Relaxed surfaces of PbCu2O2 (C2/c)

Miller indices refer to the conventional cell with roughly a = 8.2 Å, b = 8.3 Å, c = 6.0 Å, beta = 132.6°. A slab's termination, or an adsorbate's site, needn't be the most stable one. Unless it was free, the lattice is the bulk crystal's, which may come from another functional.

A (11-2) slab (32 Cu, 32 O and 16 Pb atoms), relaxed in r2SCAN:
80
Lattice="5.8238 0 0 -0.4664 19.589 0 0 0 24.9595" pbc="T T F"
O 4.576 3.425 8.036
O 1.399 13.259 8.09
Pb 4.098 9.135 8.188
Pb 1.016 18.967 8.249
Cu 4.39 14.169 8.277
O 1.925 9.358 8.493
Cu -0.039 12.265 8.519
Cu 2.846 12.263 8.545
Cu 3.163 2.417 8.575
Cu 0.165 2.458 8.6
Pb 4.229 5.48 8.645
O 3.356 15.677 8.583
O 4.665 19.062 8.572
Cu 1.185 7.701 8.705
Cu 3.992 17.381 8.69
O 0.522 6.016 8.78
O 4.328 11.253 8.938
Pb 1.212 15.32 8.885
O 1.653 1.467 9.009
Cu 4.431 0.377 9.992
Cu 1.278 10.199 9.972
Pb 1.226 4.684 10.485
O 4.263 8.767 10.485
O 1.142 18.514 10.532
O 4.742 4.729 10.843
Cu -0.076 7.798 11.048
O 1.76 14.502 11.009
Cu 2.835 7.75 11.094
Pb 4.099 14.54 11.117
Cu 4.196 2.989 11.183
Cu -0.301 17.552 11.201
Cu 2.618 17.594 11.163
Cu 1.144 12.776 11.289
O 3.662 1.246 11.441
Pb 4.08 10.871 11.444
O 0.54 11.043 11.445
Pb 1.386 1.075 11.462
O 1.367 6.767 11.616
O 4.05 16.644 11.836
Cu 4.128 5.496 12.402
Cu 1.07 15.269 12.557
O 1.149 4.121 13.123
O 3.831 13.998 13.343
Pb 4.279 0.102 13.497
O 4.658 9.722 13.514
Pb 1.119 9.895 13.515
O 1.537 19.519 13.519
Cu 4.054 7.989 13.67
Cu 2.58 3.171 13.797
Cu 5.499 3.214 13.759
Pb 1.1 6.226 13.843
Cu 1.003 17.776 13.776
Cu 2.363 13.015 13.865
Cu 5.275 12.967 13.911
O 3.439 6.263 13.951
O 0.457 16.036 14.116
O 4.057 2.251 14.427
O 0.935 11.998 14.475
Pb 3.972 16.081 14.475
Cu 1.234 0.799 14.968
Cu 3.921 10.567 14.988
O 0.871 9.512 16.021
O 3.545 19.298 15.95
Pb 3.987 5.445 16.074
O 4.676 14.749 16.179
Cu 1.207 3.384 16.269
Cu 4.014 13.064 16.255
Pb 0.969 15.286 16.315
O 0.534 1.703 16.388
O 1.843 5.088 16.377
Cu 2.353 8.502 16.415
Cu 5.238 8.5 16.44
Cu 2.036 18.349 16.385
Cu 5.033 18.307 16.359
O 3.274 11.407 16.466
Pb 4.182 1.799 16.711
Cu 0.808 6.596 16.682
Pb 1.101 11.63 16.771
O 3.799 7.506 16.869
O 0.623 17.34 16.923

A (11-2) slab (16 Cu, 16 O and 8 Pb atoms), relaxed in r2SCAN with the first 18 atoms held:
40
Lattice="5.8238 0 0 2.6787 9.7945 0 0 0 24.1642" pbc="T T F"
Pb 4.3 0.076 10.033
O 2.034 0.014 10.212
Cu 2.754 3.184 10.367
Cu 5.666 3.184 10.367
Cu 4.094 8.081 10.367
O 3.474 6.354 10.522
Pb 7.033 6.291 10.701
O 4.214 2.18 10.889
Cu 1.337 0.882 11.684
O 6.963 9.379 12.48
Pb 4.143 5.268 12.667
O 1.878 5.205 12.847
Cu 1.259 3.478 13.002
Cu 2.598 8.375 13.002
Cu 5.51 8.375 13.002
O 0.639 1.751 13.157
Pb 4.198 1.688 13.336
O 4.057 7.372 13.524
O 4.311 8.603 7.335
Pb 1.286 4.557 7.469
O 4.925 4.569 7.664
Cu 2.881 7.615 7.845
Cu 5.715 7.618 7.892
Pb 1.489 0.869 8.003
Cu 4.233 2.914 7.97
O 3.629 1.218 8.129
O 7.212 6.646 8.304
Cu 4.216 5.478 9.071
O 1.303 4.169 9.813
Cu 6.991 6.075 14.298
Pb 1.271 0.904 15.283
O 3.999 4.929 15.273
Cu 6.977 8.635 15.587
O 4.945 0.548 15.676
Cu 2.541 3.93 15.72
Cu 5.492 3.95 15.687
O 6.296 6.952 15.731
Pb 4.102 7.088 15.86
Cu 3.954 2.063 16.129
O 1.102 2.933 16.157

A (11-1) slab (24 Cu, 24 O and 12 Pb atoms), relaxed in r2SCAN:
60
Lattice="6.0881 0 0 -0.37 10.1474 0 0 0 29.0171" pbc="T T F"
Pb 4.119 9.377 7.656
Pb 1.265 4.532 7.815
O 2.051 6.569 8.14
O 5.899 0.808 8.208
Cu 0.691 7.738 8.618
Cu 1.413 0.105 8.781
O 5.106 8.254 9.339
O 2.803 10.105 9.394
Cu 2.976 1.811 9.51
O 2.497 3.583 9.461
Cu 4.239 4.074 9.559
O -0.139 4.711 9.621
Cu 5.154 6.411 9.706
Cu 5.883 1.699 9.81
Cu 2.675 6.855 9.832
Pb 4.088 9.514 11.243
O 0.178 2.393 11.492
Pb 1.179 4.407 11.474
O 3.078 7.486 11.516
Cu 1.301 1.113 12.168
Cu 4.163 6.168 12.178
Pb 0.992 7.949 12.62
Pb 4.201 2.789 12.723
O 5.239 4.824 12.803
O 2.064 9.951 12.763
O 2.191 7.275 14.429
Cu 2.678 0.387 14.509
Cu 5.722 0.387 14.509
O 5.462 2.205 14.515
Cu 1.08 2.931 14.547
Cu 2.493 5.461 14.509
Cu 5.537 5.461 14.509
Cu 3.905 7.991 14.47
O 5.612 8.717 14.502
O 2.795 3.647 14.588
O 5.834 6.098 16.214
O 2.922 0.971 16.254
Pb 0.785 8.133 16.294
Pb 3.994 2.973 16.397
Cu 0.822 4.754 16.839
Cu 3.684 9.809 16.849
O 1.907 3.436 17.501
Pb 3.806 6.515 17.543
O 4.808 8.529 17.525
Pb 0.898 1.408 17.774
Cu 2.311 4.067 19.185
Cu 5.191 9.223 19.207
Cu 5.92 4.511 19.311
O 5.125 6.211 19.396
Cu 0.747 6.848 19.458
Cu 2.009 9.112 19.507
O 2.183 0.817 19.623
O 2.489 7.339 19.556
O 5.968 2.668 19.678
Cu 3.942 0.669 20.236
Cu 4.295 3.184 20.399
O 5.174 10.114 20.81
O 2.934 4.353 20.877
Pb 3.721 6.39 21.203
Pb 0.867 1.545 21.362

A (021) slab (16 Cu, 16 O and 8 Pb atoms), relaxed in r2SCAN with the first 16 atoms held:
40
Lattice="6.0881 0 0 -0.0025 8.1248 0 0 0 26.5974" pbc="T T F"
O 1.884 4.608 11.314
O 2.159 1.484 11.572
Cu 0.183 4.062 11.779
Cu 3.225 8.124 11.779
O 4.294 6.639 11.986
O 4.569 3.515 12.245
Cu 1.797 2.03 13.299
Cu 4.841 2.03 13.299
Pb 3.307 5.077 13.31
Pb 0.285 7.108 13.287
O 5.113 0.545 14.353
O 5.386 5.546 14.611
Cu 0.366 4.061 14.818
Cu 3.409 8.123 14.818
O 1.435 2.576 15.025
O 1.708 7.577 15.283
Pb 5.773 7.019 7.362
Cu 2.892 1.545 8.072
O 4.363 0.372 8.261
O 1.334 2.464 8.609
Cu 0.245 3.951 8.623
O 5.113 5.324 8.61
Cu 2.951 7.554 9.108
O 1.04 7.457 9.177
Pb 0.168 1.22 10.11
Cu 1.376 6.001 10.25
Pb 3.263 3.18 10.252
Cu 4.69 5.984 10.289
Pb 3.404 3.177 16.074
Cu 5.113 5.997 16.37
Cu 1.933 6.104 16.382
Pb 0.542 0.971 16.488
O 2.762 1.382 17.478
O 2.195 4.624 17.465
Cu 3.729 7.974 17.656
Cu 0.511 4.124 18.058
O 4.738 6.524 18.068
Cu 4.042 2.285 18.473
O 5.111 3.638 18.999
Pb 3.562 5.198 19.345

A (001) slab (24 Cu, 24 O and 12 Pb atoms), relaxed in r2SCAN:
60
Lattice="8.1248 0 0 0 8.3459 0 0 0 27.7188" pbc="T T F"
Pb 1.065 1.346 7.267
O 7.257 2.773 7.421
O 2.27 7.754 7.485
Cu 6.159 1.753 8.37
Cu 3.724 8.251 8.431
Cu 0.144 3.836 8.456
Cu 1.868 6.316 8.462
O 5.256 0.456 9.295
O 1.45 4.776 9.346
Pb 6.979 7.304 9.416
O 0.448 0.705 9.523
Pb 3.244 3.375 9.451
O 4.669 5.017 9.745
Cu 1.932 0.156 10.499
Cu 8.074 2.173 10.549
Cu 6.139 4.368 10.608
Cu 3.977 6.458 10.62
O 7.594 3.689 11.508
O 3.389 7.96 11.52
Pb 5.082 1.123 11.639
O 2.643 3.524 11.747
Pb 1.09 5.269 11.691
O 6.637 7.708 11.698
Cu 1.988 2.036 12.644
Cu 6.061 6.247 12.698
Cu 8.094 8.325 12.66
Cu 4.059 4.135 12.772
O 1.407 0.582 13.635
O 5.517 4.781 13.694
Pb 3.032 7.335 13.844
Pb 7.129 3.162 13.875
O 4.643 0.608 14.024
O 0.629 4.755 14.083
Cu 6.101 8.308 14.946
Cu 4.099 2.074 15.021
Cu 2.067 4.152 15.059
Cu 0.047 6.209 15.075
Pb 0.945 1.096 16.028
O 3.524 3.535 16.021
O 7.518 7.697 15.972
Pb 5.079 5.296 16.08
O 6.772 3.787 16.199
O 2.566 7.862 16.211
Cu 4.022 0.195 17.111
Cu 6.184 2.285 17.099
Cu 0.104 4.329 17.22
Cu 2.087 6.346 17.169
O 5.491 0.844 17.974
O 1.588 4.878 18.196
Pb 3.182 3.131 18.303
Pb 6.917 7.548 18.268
O 0.585 0.603 18.373
O 4.905 4.629 18.424
Cu 0.167 2.143 19.257
Cu 6.437 4.078 19.287
Cu 4.002 5.926 19.348
Cu 1.892 8.009 19.263
O 7.891 3.581 20.234
O 2.903 6.946 20.298
Pb 0.971 5.519 20.452
